Relaxed crystal structures

TaNb4C4 (I4/m), relaxed in PBEsol:
{"group": "I4/m", "cell": {"a": 6.954, "c": 4.477}, "sites": [["Ta", "2a", 0, 0, 0], ["Nb", "8h", 0.1923, 0.3927, 0], ["C", "8h", 0.0973, 0.7009, 0]]}
